Relaxed surfaces of Sn5As6 (P-3m1)

Miller indices refer to the conventional cell with roughly a = 4.0 Å, c = 20.1 Å. A slab's termination, or an adsorbate's site, needn't be the most stable one. Unless it was free, the lattice is the bulk crystal's, which may come from another functional.

A (0001) slab (6 As and 5 Sn atoms), relaxed in RPBE:
11
Lattice="4.0946 0 0 -2.0473 3.546 0 0 0 31.6621" pbc="T T F"
As 2.047 1.182 7.043
Sn 0 0 8.291
As 0 0 10.977
Sn 0 2.364 12.375
As 2.047 1.182 14.204
Sn 0 0 15.831
As 0 2.364 17.458
Sn 2.047 1.182 19.287
As 0 0 20.685
Sn 0 0 23.371
As 0 2.364 24.619

A (0001) slab with CO added as an adsorbate (18 As, 1 C, 1 O and 15 Sn atoms), relaxed in RPBE with the first 27 atoms held:
35
Lattice="0 7.092 0 -6.1418 3.546 0 0 0 31.6621" pbc="T T F"
As -2.047 1.182 5.793
As -4.095 4.728 5.793
As 0 4.728 5.793
Sn 0 0 7.041
Sn -2.047 3.546 7.041
Sn -4.095 7.092 7.041
As 0 0 9.727
As -2.047 3.546 9.727
As -4.095 7.092 9.727
Sn -4.095 2.364 11.125
Sn 0 2.364 11.125
Sn -2.047 5.91 11.125
As -2.047 1.182 12.954
As -4.095 4.728 12.954
As 0 4.728 12.954
Sn 0 0 14.581
Sn -2.047 3.546 14.581
Sn -4.095 7.092 14.581
As -4.095 2.364 16.208
As 0 2.364 16.208
As -2.047 5.91 16.208
Sn -2.047 1.182 18.037
Sn -4.095 4.728 18.037
Sn 0 4.728 18.037
As 0 0 19.435
As -2.047 3.546 19.435
As -4.095 7.092 19.435
Sn -2.047 3.545 22.127
Sn -4.093 7.091 22.127
Sn 0 7.089 22.127
As 0 2.362 23.374
As -2.047 5.908 23.376
As -4.094 9.454 23.376
O -0.1 3.517 27.775
C -0.024 2.438 28.136

A (0001) slab with CO2H added as an adsorbate (18 As, 1 C, 1 H, 2 O and 15 Sn atoms), relaxed in RPBE with the first 27 atoms held:
37
Lattice="0 7.092 0 -6.1418 3.546 0 0 0 31.6621" pbc="T T F"
As -2.047 1.182 5.793
As -4.095 4.728 5.793
As 0 4.728 5.793
Sn 0 0 7.041
Sn -2.047 3.546 7.041
Sn -4.095 7.092 7.041
As 0 0 9.727
As -2.047 3.546 9.727
As -4.095 7.092 9.727
Sn -4.095 2.364 11.125
Sn 0 2.364 11.125
Sn -2.047 5.91 11.125
As -2.047 1.182 12.954
As -4.095 4.728 12.954
As 0 4.728 12.954
Sn 0 0 14.581
Sn -2.047 3.546 14.581
Sn -4.095 7.092 14.581
As -4.095 2.364 16.208
As 0 2.364 16.208
As -2.047 5.91 16.208
Sn -2.047 1.182 18.037
Sn -4.095 4.728 18.037
Sn 0 4.728 18.037
As 0 0 19.435
As -2.047 3.546 19.435
As -4.095 7.092 19.435
Sn -2.269 3.665 22.132
Sn -0.013 6.851 22.131
Sn -3.894 7.215 22.15
As -0.01 2.366 22.974
As -4.111 2.379 23.589
As -2.047 5.9 23.588
C -0.147 2.284 25.011
O -1.074 1.796 25.619
O -5.195 6.397 25.593
H -5.32 6.326 26.564

A (0001) slab (18 As and 15 Sn atoms), relaxed in RPBE with the first 27 atoms held:
33
Lattice="0 7.092 0 -6.1418 3.546 0 0 0 31.6621" pbc="T T F"
As -2.047 1.182 5.793
As -4.095 4.728 5.793
As 0 4.728 5.793
Sn 0 0 7.041
Sn -2.047 3.546 7.041
Sn -4.095 7.092 7.041
As 0 0 9.727
As -2.047 3.546 9.727
As -4.095 7.092 9.727
Sn -4.095 2.364 11.125
Sn 0 2.364 11.125
Sn -2.047 5.91 11.125
As -2.047 1.182 12.954
As -4.095 4.728 12.954
As 0 4.728 12.954
Sn 0 0 14.581
Sn -2.047 3.546 14.581
Sn -4.095 7.092 14.581
As -4.095 2.364 16.208
As 0 2.364 16.208
As -2.047 5.91 16.208
Sn -2.047 1.182 18.037
Sn -4.095 4.728 18.037
Sn 0 4.728 18.037
As 0 0 19.435
As -2.047 3.546 19.435
As -4.095 7.092 19.435
Sn -6.138 3.547 22.123
Sn -2.043 3.546 22.123
Sn -4.091 7.092 22.123
As -4.09 2.365 23.37
As -6.138 5.911 23.372
As -2.043 5.911 23.37
